Relaxed surfaces of Bi12TaO20 (I23)

Miller indices refer to the conventional cell with roughly a = 10.2 Å. A slab's termination, or an adsorbate's site, needn't be the most stable one. Unless it was free, the lattice is the bulk crystal's, which may come from another functional.

A (310) slab (48 Bi, 80 O and 4 Ta atoms), relaxed in r2SCAN+rVV10:
132
Lattice="10.2279 0 0 -5.114 16.1718 0 0 0 29.5629" pbc="T T F"
Bi 6.819 1.567 7.639
O 7.637 3.382 8.089
Bi 0.359 13.374 8.354
O 5.109 1.651 8.791
O 1.166 9.021 8.81
O 2.365 12.723 8.777
O 2.505 5.905 9.009
O 8.223 0.945 9.073
O -1.389 14.756 9.204
O 1.221 15.132 9.252
Bi -0.639 2.677 9.404
Bi 3.21 7.81 9.377
O -0.48 11.719 9.443
Bi 6.956 5.021 9.657
Bi 3.427 3.942 9.792
O 5.401 12.692 9.758
Ta 0.191 10.007 9.997
Bi -3.359 14.561 9.984
Bi 3.184 15.019 9.981
Bi 3.545 11.658 10.202
O 5.055 7.174 10.282
Bi 4.748 0.343 10.367
Bi 0.49 5.999 10.412
O 3.02 1.751 10.573
O 1.356 4.079 10.723
O -1.145 8.999 10.724
O 8.505 3.796 10.771
Bi -3.32 11.183 10.95
O -0.14 1.263 10.98
O 2.066 7.391 11.161
O -2.573 13.155 11.306
O 1.315 10.42 11.416
O 2.765 13.164 11.407
O 6.01 2.03 11.736
O 7.169 5.962 11.79
O 3.955 4.375 11.936
O 2.538 15.773 11.87
O -2.967 15.65 11.951
Bi 1.615 1.545 12.195
Bi 5.361 7.068 12.293
O 5.309 11.622 12.277
O 0.01 6.097 12.533
O 6.489 8.912 12.474
O 3.793 9.086 12.561
Bi 8.304 1.418 12.676
O -2 11.029 12.721
Ta 5.01 3.094 12.846
Bi -0.182 12.291 12.76
Bi 1.84 8.576 13.025
Bi -1.757 8.873 13.171
Bi 8.418 5.093 13.277
Bi 3.337 13.795 13.423
Bi -3.337 14.044 13.485
O 10.024 0.377 13.615
O 3.925 1.88 13.725
Bi 1.747 4.925 13.77
Bi 4.928 10.337 13.876
Bi 0.164 15.665 13.908
O -1.352 13.683 14.006
O 6.157 3.838 14.092
O 1.34 13.832 14.052
O 2.562 6.806 14.181
O 3.266 11.757 14.181
O 0.206 10.973 14.341
O 7.084 0.644 14.445
O 7.77 6.783 14.356
O -3.144 15.528 15.118
O 0.206 5.199 15.222
O -2.458 9.389 15.207
O 3.266 4.415 15.382
O 2.562 9.365 15.381
O 1.34 2.339 15.511
O 6.157 12.334 15.471
O 8.875 2.489 15.557
Bi 0.164 0.506 15.654
Bi 4.928 5.835 15.687
Bi 1.747 11.247 15.793
O 3.925 14.292 15.838
O -0.204 15.795 15.948
Bi 6.891 2.128 16.078
Bi 3.337 2.376 16.14
Bi -1.81 11.079 16.286
Bi -1.757 7.299 16.391
Bi 1.84 7.596 16.538
Ta 5.01 13.078 16.717
Bi -0.182 3.881 16.802
O 8.228 5.143 16.842
Bi -1.924 14.754 16.887
O 3.793 7.085 17.002
O 0.01 10.075 17.03
O 6.489 7.26 17.089
O 5.309 4.55 17.286
Bi 5.361 9.104 17.27
Bi 1.615 14.627 17.368
O 7.261 0.522 17.611
O 3.955 11.797 17.627
O 2.538 0.399 17.693
O -3.059 10.209 17.773
O -4.218 14.142 17.827
O 1.315 5.751 18.147
O 2.765 3.008 18.156
O 7.655 3.017 18.256
O 2.066 8.781 18.402
Bi 6.908 4.989 18.613
O -0.14 14.909 18.583
O -1.145 7.173 18.839
O 1.356 12.092 18.84
O -1.723 12.376 18.792
O 3.02 14.421 18.99
Bi 0.49 10.173 19.151
Bi 4.748 15.829 19.196
O 5.055 8.998 19.281
Bi 3.545 4.514 19.36
Bi 3.184 1.152 19.582
Bi 6.869 1.611 19.579
Ta 0.191 6.165 19.566
O 5.401 3.479 19.805
Bi 3.427 12.23 19.771
Bi -3.272 11.151 19.906
O -0.48 4.453 20.12
Bi 3.21 8.362 20.186
Bi -0.639 13.495 20.159
O 1.221 1.04 20.311
O 8.839 1.416 20.359
O -2.005 15.227 20.49
O 2.505 10.267 20.554
O 2.365 3.449 20.786
O 1.166 7.15 20.753
O 5.109 14.521 20.772
Bi 0.359 2.798 21.209
O -2.591 12.79 21.474
Bi -3.409 14.605 21.924

A (110) slab (24 Bi, 40 O and 2 Ta atoms), relaxed in r2SCAN+rVV10:
66
Lattice="8.8577 0 0 -2.9526 8.3511 0 0 0 29.3543" pbc="T T F"
Bi 8.255 0.883 7.684
O 1.273 2.062 7.977
Bi -0.035 4.015 8.334
O -2.214 7.803 8.381
O 6.718 4.57 8.451
O 3.898 0.515 8.647
Bi 2.079 7.092 8.908
O 3.77 8.303 9.098
O 8.011 2.279 9.384
Bi 2.09 0.783 9.554
O 3.554 5.136 9.604
Bi 6.067 6.012 9.773
Bi 5.864 2.33 9.943
O -0.734 6.631 10.262
O 1.893 7.204 11.038
O 3.546 2.485 11.094
O 6.198 4.149 11.14
Ta 2.966 4.248 11.102
O 1.109 4.178 11.198
O 6.444 1.503 11.827
Bi 0.088 6.372 12.134
Bi 3.764 7.758 12.176
Bi 0.135 2.21 12.413
O 3.608 5.051 12.659
O 2.368 0.016 12.828
O 6.562 6.219 12.984
Bi 5.989 4.23 13.271
Bi 3.707 1.432 13.546
O -0.753 3.699 13.551
O 8.243 0.57 13.771
O 1.804 2.572 13.837
O 2.369 7.805 13.753
Bi 2.012 4.633 14.686
Bi -2.207 7.617 14.668
O 4.776 6.734 15.518
O 3.616 0.66 15.601
O 3.695 3.786 15.583
O 6.691 4.699 15.803
Bi 3.067 8.148 15.809
Bi -0.961 2.881 16.084
O 0.724 4.085 16.37
O 2.179 6.413 16.527
O 0.607 0.91 16.695
Bi 4.991 5.04 16.941
Bi 3.107 1.959 17.178
Bi 0.073 6.382 17.22
O 5.174 2.401 17.527
O 7.751 3.051 18.214
O -2.336 6.614 18.157
Ta 0.064 0.037 18.252
O 3.209 0.011 18.317
O 4.114 8.347 18.26
O 0.591 5.693 19.092
Bi 6.147 2.13 19.411
Bi 0.693 3.549 19.581
O 0.705 0.887 19.75
Bi 2.994 6.407 19.8
O 5.384 4.137 19.97
O 3.619 2.147 20.256
Bi 3.041 0.149 20.446
O 2.139 8.022 20.707
O -0.883 3.682 20.903
O 2.19 4.69 20.974
Bi 6.749 5.481 21.02
O 4.473 6.063 21.377
Bi 3.986 3.902 21.67

A (111) slab (48 Bi, 80 O and 4 Ta atoms), relaxed in r2SCAN+rVV10 with the first 46 atoms held:
132
Lattice="14.4645 0 0 7.2322 12.5266 0 0 0 27.3608" pbc="T T F"
O 0 0 11.381
O 14.464 3.171 12.117
O 9.979 10.941 12.117
O 18.95 10.941 12.117
Bi 10.843 0.463 12.243
Bi 2.212 2.905 12.243
Bi 8.642 9.159 12.243
O 8.964 2.21 12.492
O 4.664 3.658 12.492
O 8.069 6.659 12.492
O 4.453 0.571 12.617
O 11.743 3.571 12.617
O 5.5 8.385 12.617
Ta 0 0 13.238
Bi 5.823 2.115 13.347
Bi 9.721 3.985 13.347
Bi 6.153 6.426 13.347
Bi 15.544 6.421 13.355
Bi 12.253 8.382 13.355
Bi 15.597 10.251 13.355
O 14.464 8.351 13.649
O 1.516 0.875 13.857
O 12.949 0.875 13.857
O 13.628 5.692 13.859
O 17.186 8.956 13.859
O 12.58 10.405 13.859
O 7.232 10.776 13.857
Bi 13.332 3.528 14.006
O 16.349 4.054 13.983
O 9.801 8.867 13.983
Bi 19.208 9.782 14.006
Bi 10.853 11.743 14.006
O 17.243 12.132 13.983
O 7.232 4.176 14.334
O 4.486 2.59 15.069
O 9.979 2.59 15.069
O 7.232 7.347 15.069
Bi 8.642 0.808 15.196
Bi 3.611 4.639 15.196
Bi 9.444 7.08 15.196
O 16.197 6.385 15.444
O 11.896 7.834 15.444
O 15.301 10.834 15.444
O 5.5 0.033 15.57
O 11.686 4.746 15.57
O 4.511 7.747 15.57
O 0 0 6.39
Bi 15.236 1.848 7.389
Bi 8.447 10.934 7.389
Bi 19.71 12.271 7.389
O 1.98 0.264 8.094
O 13.246 1.583 8.094
O 6.471 10.68 8.094
O 14.464 8.351 8.276
O 17.231 6.667 9.158
O 11.623 6.797 9.158
O 14.54 11.589 9.158
Bi 15.754 5.208 9.376
Bi 11.097 8.806 9.376
Bi 16.542 11.04 9.376
O 15.347 2.514 9.492
O 8.969 10.505 9.492
O 19.078 12.033 9.492
O 13.006 4.268 9.675
O 18.729 9.13 9.675
O 11.658 11.655 9.675
Ta 14.464 8.351 10.018
Bi 13.402 2.297 10.334
Bi 20.239 10.458 10.334
Bi 9.753 12.299 10.334
Bi 8.309 2.242 10.466
Bi 5.019 4.209 10.466
Bi 8.368 6.075 10.466
O 7.232 4.176 10.738
O 14.672 6.582 10.695
O 12.828 9.056 10.695
O 15.893 9.416 10.695
O 6.399 1.554 10.91
O 9.919 4.765 10.91
Bi 11.992 5.608 10.865
O 5.378 6.208 10.91
Bi 18.076 7.581 10.865
Bi 13.325 11.864 10.865
O 16.997 4.637 10.989
O 9.982 8.015 10.989
O 16.415 12.401 10.989
Ta 7.232 4.176 16.185
Bi 12.258 0.003 16.27
Bi 1.106 1.91 16.27
Bi 13.018 6.274 16.329
Bi 16.987 8.137 16.329
Bi 8.333 10.614 16.27
Bi 13.389 10.643 16.329
O 0 0 16.575
O 7.131 2.412 16.748
O 8.81 4.969 16.748
O 5.756 5.145 16.748
O 9.903 0.506 16.903
O 2.726 0.582 16.89
Bi 4.903 1.517 16.946
O 12.598 2.07 16.89
Bi 10.699 3.487 16.946
O 2.719 3.698 16.903
Bi 6.095 7.522 16.946
O 9.075 8.323 16.903
O 6.373 9.875 16.89
O 14.464 8.351 17.71
O 17.403 6.593 17.824
O 11.473 6.685 17.824
O 14.518 11.775 17.824
Bi 15.907 4.833 18.199
Bi 10.696 8.861 18.199
Bi 16.791 11.359 18.199
O 15.145 2.502 18.371
O 9.059 10.686 18.371
O 19.19 11.865 18.371
O 12.593 4.292 18.544
O 18.915 8.76 18.544
O 11.885 12.001 18.544
Bi 2.689 0.011 18.987
Bi 13.111 2.324 18.987
Bi 5.897 10.192 18.987
Ta 14.464 8.351 19.53
Bi 11.483 6.02 19.816
Bi 17.974 6.934 19.816
Bi 13.937 12.099 19.816
O 16.987 5.038 19.944
O 10.335 7.823 19.944
O 16.072 12.192 19.944
O 13.363 6.968 20.109
O 16.213 8.088 20.109
O 13.818 9.997 20.109

A (211) slab (36 Bi, 60 O and 3 Ta atoms), relaxed in r2SCAN+rVV10 with the first 36 atoms held:
99
Lattice="8.8577 0 0 0 14.4645 0 0 0 27.3652" pbc="T T F"
O 3.574 5.348 11.564
Bi 0.109 13.055 11.626
O 8.112 1.732 11.72
Bi 6.023 1.079 11.755
Bi 6.014 6.153 11.761
O 3.571 0 11.935
O 5.159 8.069 11.993
O 1.831 2.746 12.1
O 1.831 11.718 12.1
Bi 7.863 9.444 12.415
O 7.736 7.232 12.681
Bi 3.721 3.621 12.902
Bi 0.768 6.1 13.038
O 8.237 4.511 13.081
O 8.112 11.896 13.169
O 3.698 10.011 13.291
Bi 0.109 2.489 13.495
O 0.745 9.117 13.564
O 1.096 0 13.686
Ta 2.953 0 13.686
O 6.316 0 13.686
O 5.284 5.5 13.719
Bi 6.023 12.253 13.716
Bi 1.958 10.843 14.149
O 6.65 9.801 14.202
O 6.526 2.721 14.291
O 2.332 4.453 14.257
Bi 4.911 8.642 14.494
O 3.571 1.516 14.561
O 3.571 12.949 14.561
Bi 6.673 4.743 15.117
O 0.621 6.396 15.202
Bi 6.023 1.132 15.586
O 6.526 12.58 15.74
Bi 3.062 5.823 15.801
O 2.207 8.964 15.895
Bi 3.014 8.05 7.483
Bi 6.071 5.858 7.582
O 5.104 8.712 7.609
Bi 3.304 13.501 7.741
O 7.359 4.27 7.833
O 0.838 6.809 7.864
O 2.627 0.935 8.077
Bi 4.797 2.222 8.325
O 8.048 9.182 8.5
O 5.044 14.371 8.531
O 4.761 4.708 8.722
Bi 0.989 10.408 8.933
O 5.464 11.647 8.851
Bi 6.867 13.175 8.936
O 0.816 2.991 9.214
O 6.93 6.829 9.316
Ta 8.802 7.365 9.308
Bi 5.94 9.544 9.256
O 6.524 1.946 9.537
O 3.328 7.227 9.501
O 2.486 12.737 9.515
Bi 2.764 5.062 9.605
Bi 7.83 3.678 9.816
O 3.649 2.604 10.06
O 8.28 11.658 10.128
Bi 1.844 1.454 10.189
O 3.428 9.998 10.184
O 0.849 8.785 10.411
O 0.553 6.047 10.526
Bi 3.729 11.964 11.031
O 6.586 13.628 11.002
Bi 3.008 8.319 11.393
Bi 0.057 8.318 15.841
O 6.543 7.269 15.901
Bi 0.222 13.347 15.895
O 4.766 4.414 16.243
O 4.803 10.03 16.182
O 8.112 0.788 16.265
O 1.904 0.025 16.527
Bi 2.06 2.201 16.548
Bi 6.435 10.989 17.21
O 2.24 4.745 17.392
O 2.188 11.698 17.36
O 3.828 1.905 17.574
O 6.62 2.623 17.572
O 4.237 7.313 17.603
Bi 3.64 13.399 17.638
Ta 6.08 7.185 17.727
Bi 3.156 9.592 17.692
O 8.578 7.171 17.75
O 8.523 13.103 17.995
Bi 4.881 3.661 18.239
O 0.781 2.323 18.332
Bi 0.282 5.081 18.317
Bi 7.99 1.144 18.417
O 4.919 11.703 18.36
O 6.454 5.519 18.452
O 1.002 9.577 18.648
O 6.617 8.662 18.754
Bi 1.041 12.009 19.194
O 2.537 13.456 19.39
Bi 8.724 8.156 19.693
O 0.858 6.227 19.919

A (210) slab (60 Bi, 100 O and 5 Ta atoms), relaxed in r2SCAN+rVV10 with the first 67 atoms held:
165
Lattice="10.2279 0 0 0 22.8704 0 0 0 27.5864" pbc="T T F"
O 6.488 3.334 11.458
Ta 5.114 20.583 11.506
O 3.74 3.527 11.555
O 5.222 6.246 11.591
Bi 5.31 16.807 11.627
O 10.12 17.682 11.591
O 8.286 5.443 11.825
O 2.557 10.425 12.024
O 4.042 19.145 11.986
Bi 1.797 2.912 12.104
Bi 8.438 22.279 12.135
O 7.67 10.329 12.217
Bi 8.431 3.263 12.28
Bi 10.032 6.743 12.313
O 1.072 13.243 12.355
O 7.056 17.978 12.375
Bi 1.79 22.103 12.485
Bi 6.904 12.202 12.814
O 1.942 16.328 12.925
O 6.186 21.063 12.944
Bi 4.918 4.692 12.986
Bi 3.317 8.172 13.02
O 2.556 1.107 13.083
Bi 6.911 8.523 13.195
Bi 3.324 12.027 13.165
O 7.671 1.01 13.275
O 9.156 15.16 13.314
O 3.172 5.993 13.475
O 0.108 5.189 13.708
O 8.854 7.908 13.745
O 5.006 16.623 13.708
Bi 0.196 17.499 13.672
O 1.374 19.343 13.745
O 1.374 8.101 13.841
Ta 0 13.722 13.793
O 8.854 19.536 13.842
Bi 0.196 9.945 13.914
O 5.006 10.821 13.878
O 0.108 22.256 13.878
O 3.172 21.452 14.112
O 7.671 3.564 14.311
O 9.156 12.284 14.273
Bi 3.324 15.418 14.422
Bi 6.911 18.921 14.391
O 2.556 3.467 14.504
O 6.186 6.382 14.642
Bi 3.317 19.272 14.567
Bi 4.918 22.752 14.6
O 1.942 11.117 14.662
Bi 6.904 15.242 14.772
Bi 1.79 5.341 15.101
O 7.056 9.466 15.212
O 1.072 14.202 15.231
Bi 8.431 1.311 15.307
Bi 10.032 20.701 15.273
O 7.67 17.116 15.37
Bi 1.797 1.662 15.482
Bi 8.438 5.166 15.452
O 4.042 8.299 15.601
O 2.557 17.02 15.562
O 8.286 22.002 15.762
O 3.74 1.047 16.032
O 10.12 9.762 15.995
Bi 5.31 10.638 15.959
O 5.222 21.198 15.995
O 6.488 1.24 16.128
Ta 5.114 6.861 16.08
O 2.23 1.137 7.592
Bi 2.944 21.877 7.663
Bi 0.252 20.502 7.787
O 1.378 4.262 8.086
Bi 1.84 12.916 8.137
Bi 0.376 8.484 8.208
O 2.358 7.812 8.303
O 2.299 19.723 8.345
Bi 3.191 2.671 8.539
O 8.76 21.868 8.75
Bi 6.693 22.229 8.81
O 2.729 14.591 8.88
O 9.783 6.669 9.071
Bi 0.157 0.925 9.24
O 10.166 18.911 9.242
O 1.218 21.921 9.198
O 4.923 1.528 9.294
O 5.342 7.643 9.294
O 8.787 10.042 9.285
O 0.163 12.982 9.331
Ta 0.231 4.871 9.357
O 1.226 10.106 9.351
O 3.246 12.084 9.481
Bi 3.505 6.546 9.58
O 9.25 3.554 9.772
Bi 6.805 9.513 9.881
O 7.682 16.853 9.937
O 6.195 20.434 9.944
Bi 3.207 9.917 10.035
Bi 4.751 13.626 10.037
O 1.947 1.975 10.145
O 2.725 17.213 10.062
Bi 6.87 6.026 10.235
Bi 1.84 19.052 10.327
Bi 9.841 11.418 10.637
O 7.017 0.298 10.664
Bi 8.427 18.654 10.655
Bi 1.807 15.498 10.778
O 1.269 5.07 10.871
O 7.646 7.888 10.898
O 2.636 7.846 11.001
Bi 8.46 15.094 10.972
O 8.143 12.791 11.09
O 4.011 22.005 11.243
O 10.06 0.62 11.345
Bi 5.226 1.535 11.319
O 5.16 12.099 11.465
O 3.702 14.727 11.487
O 6.513 14.926 11.692
O 6.513 12.519 15.895
O 3.702 12.718 16.1
O 5.16 15.345 16.122
O 10.06 3.954 16.241
Bi 5.226 3.04 16.267
O 4.011 5.44 16.344
O 8.143 14.654 16.497
Bi 8.46 12.351 16.614
O 2.636 19.598 16.585
O 7.646 19.557 16.688
O 1.269 22.374 16.715
Bi 1.807 11.947 16.809
O 7.017 4.276 16.922
Bi 8.427 8.79 16.931
Bi 9.841 16.026 16.95
Bi 1.84 8.393 17.26
O 1.947 2.599 17.442
Bi 6.87 21.418 17.351
O 2.725 10.232 17.524
Bi 4.751 13.818 17.549
O 6.195 7.01 17.642
O 7.682 10.592 17.649
Bi 3.207 17.528 17.552
Bi 6.805 17.931 17.706
O 9.25 1.02 17.815
Bi 3.505 20.898 18.006
O 3.246 15.36 18.106
O 1.226 17.339 18.236
Ta 0.231 22.573 18.23
O 4.923 3.046 18.292
Bi 0.157 3.649 18.347
O 10.166 8.534 18.345
O 0.163 14.462 18.255
O 8.787 17.403 18.302
O 5.342 19.802 18.293
O 1.218 5.524 18.388
O 9.783 20.775 18.516
O 2.729 12.854 18.706
Bi 6.693 5.216 18.776
O 8.76 5.576 18.837
Bi 3.191 1.903 19.047
O 2.299 7.722 19.242
O 2.358 19.633 19.283
Bi 1.84 14.529 19.45
Bi 0.376 18.961 19.378
O 1.378 0.313 19.501
Bi 0.252 6.942 19.799
Bi 2.944 5.568 19.923
O 2.23 3.437 19.994

A (411) slab (60 Bi, 100 O and 5 Ta atoms), relaxed in r2SCAN+rVV10 with the first 89 atoms held:
165
Lattice="14.4645 0 0 -7.2322 15.3419 0 0 0 29.5504" pbc="T T F"
Bi 1.132 7.791 11.7
O 4.453 2.457 11.827
O 0 12.17 11.782
O -1.885 7.348 11.985
O 4.486 9.171 12.027
O 9.979 9.171 12.027
O -1.732 14.812 12.114
O 6.396 4.361 12.271
O 7.232 7.451 12.342
O -2.721 11.797 12.303
Bi 5.021 14.101 12.312
O 4.664 11.941 12.353
O 7.232 13.81 12.362
O 1.516 1.347 12.457
O 12.949 1.347 12.457
Bi -1.132 10.449 12.64
Bi 8.642 0.04 12.757
Bi 8.312 5.044 12.835
Bi -1.079 5.053 12.839
O 0.836 5.939 12.83
Bi -4.743 11.208 12.9
O 2.569 13.629 12.95
O -4.511 13.772 13.002
O 1.885 10.614 13.14
Bi 10.853 7.571 13.313
O 8.964 3.024 13.37
O 7.232 10.31 13.352
Bi 5.823 2.175 13.512
O 2.779 7.699 13.68
Bi -2.489 13.856 13.836
Ta 7.232 8.523 13.858
Bi 2.212 3.452 13.971
Bi 3.611 9.606 14.032
Bi -6.1 14.61 14.111
O 0 3.647 14.193
O -2.779 9.276 14.238
O 4.486 0.647 14.437
O 9.979 0.647 14.437
O 5.348 14.167 14.396
O -1.732 6.289 14.524
O 11.743 3.274 14.714
Bi 5.021 5.578 14.722
O -0.836 11.179 14.682
O 4.664 3.418 14.764
O 7.232 5.287 14.773
O 0 14.27 14.752
O 5.716 8.166 14.868
O 8.748 8.166 14.868
Bi 13.332 1.926 15.05
Bi 1.41 6.859 15.168
Bi 1.079 11.862 15.246
Bi 6.153 11.872 15.25
O 8.069 12.758 15.24
Bi 9.721 2.684 15.311
O 2.569 5.106 15.361
O 9.953 5.249 15.413
O 1.885 2.091 15.551
Bi 3.621 14.39 15.724
O 7.232 1.786 15.763
O 1.732 9.842 15.781
Bi -1.41 8.994 15.923
O -4.453 14.517 16.091
Bi -2.489 5.333 16.247
Ta 7.232 0 16.268
Bi 3.611 1.083 16.443
Bi 9.444 10.271 16.382
Bi 8.365 6.086 16.521
O 11.686 0.753 16.649
O 7.232 10.465 16.604
O 5.348 5.643 16.807
O -2.746 7.466 16.848
O 2.746 7.466 16.848
O 5.5 13.107 16.935
O -0.836 2.656 17.093
O 4.511 10.093 17.125
Bi -2.212 12.396 17.133
O 0 5.747 17.163
O -2.569 10.237 17.175
O 0 12.105 17.184
O -1.516 14.985 17.279
O 1.516 14.985 17.279
Bi 6.1 8.744 17.461
Bi -5.823 13.678 17.579
Bi 1.079 3.339 17.657
Bi 6.153 3.349 17.66
O 8.069 4.235 17.651
Bi 2.489 9.503 17.722
O -4.664 11.924 17.772
O 2.721 12.068 17.823
O -1.241 6.201 7.924
Bi 0.736 6.71 8.053
Bi 6.361 6.58 8.179
O 8.258 7.359 8.405
O 1.293 4.844 8.664
Bi -1.402 3.815 8.936
O 7.233 4.943 9.126
Bi 9.441 5.051 9.257
O 11.434 2.652 9.513
O 4.472 4.692 9.735
Bi -2.224 7.26 9.827
O 2.195 2.269 9.895
O -0.033 7.39 9.926
O 5.898 7.722 9.859
O -0.137 0.291 10.144
O 11.981 5.224 10.129
O 6.209 12.721 10.102
Bi 6.001 3.363 10.298
Bi 2.428 4.283 10.369
Bi 8.384 8.324 10.442
Bi -6.384 13.587 10.41
Bi 3.696 0.854 10.528
O 2.704 7.137 10.491
Bi -0.917 13.717 10.502
O 9.621 6.657 10.69
O 1.01 14.285 10.721
O -0.295 3.422 10.788
O 9.045 3.821 10.862
Bi 6.138 10.9 11.233
O 8.527 11.513 11.192
Ta 0.029 1.613 11.388
O 10.152 0.769 11.501
Bi 4.625 7.119 11.467
Bi 10.874 2.667 11.579
Bi 2.171 12.102 11.571
O 9.148 8.736 17.749
O 1.771 1.32 18.205
Bi 3.735 6.052 18.23
O 0.087 8.51 18.198
Bi 13.076 0.508 18.361
O 9.766 6.035 18.663
Ta -0.118 6.767 18.71
Bi 4.829 12.09 18.68
Bi -3.657 7.889 18.761
Bi 9.49 1.617 18.912
O 4.559 7.789 18.878
Bi 1.356 13.132 18.969
O -2.009 12.976 19.195
O -4.569 14.281 19.275
O 4.603 14.255 19.27
O 7.371 2.538 19.409
O 5.358 4.468 19.373
O -1.801 6.441 19.364
O 7.203 12.646 19.413
O 4.489 1.426 19.554
O 11.804 1.654 19.582
O 0.092 3.308 19.592
Bi 12.196 3.849 19.675
Bi 8.373 4.695 19.788
Bi -1.437 15.008 19.831
O 1.098 6.08 19.997
O 1.924 15.295 20.091
Bi 2.212 0.92 20.214
O 9.944 3.413 20.207
O 0.018 0.076 20.417
O 2.821 12.638 20.535
O 2.748 3.325 20.62
Bi -3.845 12.794 20.617
Bi 4.792 3.11 20.858
Ta 7.198 13.627 20.97
Bi 3.706 14.373 21.214
Bi 0.689 4.395 21.296
O -2.799 14.463 21.338
O -1.449 4.235 21.525
O -5.65 13.332 21.84
O 5.618 13.279 21.855

A (201) slab (60 Bi, 100 O and 5 Ta atoms), relaxed in r2SCAN+rVV10 with the first 67 atoms held:
165
Lattice="10.2279 0 0 0 22.8704 0 0 0 27.6553" pbc="T T F"
O 7.056 3.155 11.493
O 1.072 16.858 11.654
O 10.12 2.372 11.789
Bi 6.911 8.55 11.8
Bi 8.438 12.064 11.767
O 0.108 13.807 11.79
Bi 1.79 12.414 11.942
Bi 0.196 4.453 11.972
O 4.042 10.956 12.024
O 8.286 15.691 12.044
O 7.671 0.518 12.185
Bi 3.317 8.375 12.151
O 1.374 9.196 12.222
O 3.74 20.632 12.222
O 2.556 0.711 12.282
O 7.67 6.15 12.356
O 8.854 9.099 12.415
O 6.488 20.536 12.415
O 2.557 6.343 12.452
Bi 8.431 21.357 12.486
O 3.172 14.041 12.594
O 9.156 18.776 12.613
Bi 5.31 2.408 12.665
Bi 6.904 17.317 12.695
O 5.006 4.489 12.848
O 5.222 15.924 12.847
Bi 1.797 21.181 12.837
Bi 3.324 17.668 12.871
O 6.186 12.873 12.983
O 1.942 3.706 13.144
Bi 10.032 15.202 13.344
Ta 5.114 11.435 13.462
Bi 10.032 7.668 13.58
O 1.942 19.165 13.781
O 6.186 9.997 13.942
Bi 1.797 1.689 14.087
Bi 3.324 5.202 14.054
O 5.222 6.946 14.077
O 5.006 18.382 14.076
Bi 6.904 5.553 14.229
O 9.156 4.095 14.311
O 3.172 8.83 14.331
Bi 5.31 20.462 14.26
Bi 8.431 1.513 14.438
O 6.488 2.335 14.509
O 8.854 13.771 14.51
O 2.557 16.527 14.472
O 7.67 16.72 14.569
O 2.556 22.16 14.643
O 3.74 2.238 14.702
O 1.374 13.674 14.702
O 7.671 22.352 14.739
Bi 3.317 14.496 14.773
O 8.286 7.179 14.881
O 4.042 11.915 14.9
Bi 1.79 10.456 14.982
Bi 0.196 18.417 14.952
O 0.108 9.063 15.134
Bi 6.911 14.32 15.124
O 10.12 20.498 15.135
Bi 8.438 10.807 15.158
O 1.072 6.012 15.27
O 7.056 19.715 15.431
Bi 4.918 8.341 15.631
Ta 0 4.574 15.749
Bi 4.918 0.807 15.867
O 7.056 12.304 16.068
Bi 3.276 22.541 7.649
O 3.931 1.781 7.652
O 2.763 14.32 7.852
O 3.993 11.23 8.007
O 1.313 0.142 8.073
Bi 2.184 12.218 8.15
Bi 4.673 16.295 8.178
O 2.622 17.169 8.306
O 5.06 18.321 8.334
O 2.402 20.486 8.351
O 6.043 3.764 8.547
Bi 3.338 8.773 8.464
Ta 5.066 2.338 9.026
Bi 0.34 21.253 9.003
O 1.855 10.019 9.228
Bi 1.812 15.5 9.316
Bi 3.452 19.158 9.534
Bi 7.036 19.323 9.545
O 6.184 0.951 9.646
O 5.245 20.67 9.58
O 4.844 9.289 9.828
O 9.109 17.637 9.797
O 3.463 22.845 9.757
Bi 5.198 11.317 9.944
Bi 8.315 15.225 9.933
O 6.346 15.875 9.857
O 2.711 7.413 9.972
O 7.837 7.623 10.148
O 2.578 12.931 10.11
O 9.039 4.413 10.175
O 3.738 15.846 10.173
O 1.584 4.452 10.334
Bi 7.281 5.432 10.321
O 7.583 13.27 10.314
Bi 1.756 1.361 10.379
Bi 0.136 9.234 10.409
O 8.406 20.785 10.403
Bi 8.326 1.83 10.547
O 4.017 2.916 10.493
Bi 3.376 5.285 10.525
O 10.113 11.301 10.63
O 1.053 19.672 10.62
O 0.502 22.483 10.68
O 7.049 10.588 10.919
Bi 5.069 22.154 11.047
Ta 10.18 18.263 11.155
Bi 4.991 14.494 11.32
O 10.14 11.555 16.28
Bi 6.918 17.714 16.343
O 0.94 3.06 16.403
Bi 8.32 21.203 16.372
Bi 1.737 21.359 16.446
O 0.371 0.158 16.467
Bi 0.264 13.573 16.538
O 4 19.962 16.536
O 8.417 1.976 16.601
O 7.676 9.633 16.694
O 3.726 6.921 16.789
O 2.457 9.758 16.824
O 1.29 18.26 16.803
O 8.848 18.35 16.88
Bi 8.331 7.633 16.986
O 7.639 15.22 16.981
O 9.13 5.158 17.083
Bi 3.25 17.531 17.07
O 6.364 6.984 17.195
O 2.52 15.424 17.188
O 6.257 21.915 17.312
O 3.629 22.535 17.39
O 5.106 2.121 17.474
Bi 6.93 3.602 17.478
Bi 3.388 3.717 17.536
Bi 1.814 7.362 17.631
O 1.954 12.75 17.594
O 5.096 13.74 17.565
Bi 10.209 1.687 17.804
Bi 5.935 11.534 17.826
Ta 4.981 20.725 17.923
O 6.116 19.237 18.333
Bi 9.926 17.61 18.535
O 2.298 2.16 18.568
Bi 3.268 14.015 18.647
O 5.024 4.504 18.695
O 2.604 5.649 18.688
Bi 6.759 14.569 18.739
Bi 4.675 6.591 18.788
Bi 2.221 10.596 18.752
O 5.226 16.31 18.764
O 3.014 18.474 19.009
O 2.858 8.485 19.092
O 3.912 11.718 19.135
O 1.641 22.005 19.245
O 0.093 19.465 19.334
Bi 3.309 0.423 19.355
O 7.927 17.18 19.415
O 4.221 21.047 19.604
Bi 6.033 17.836 19.906
Bi 2 20.011 20.077
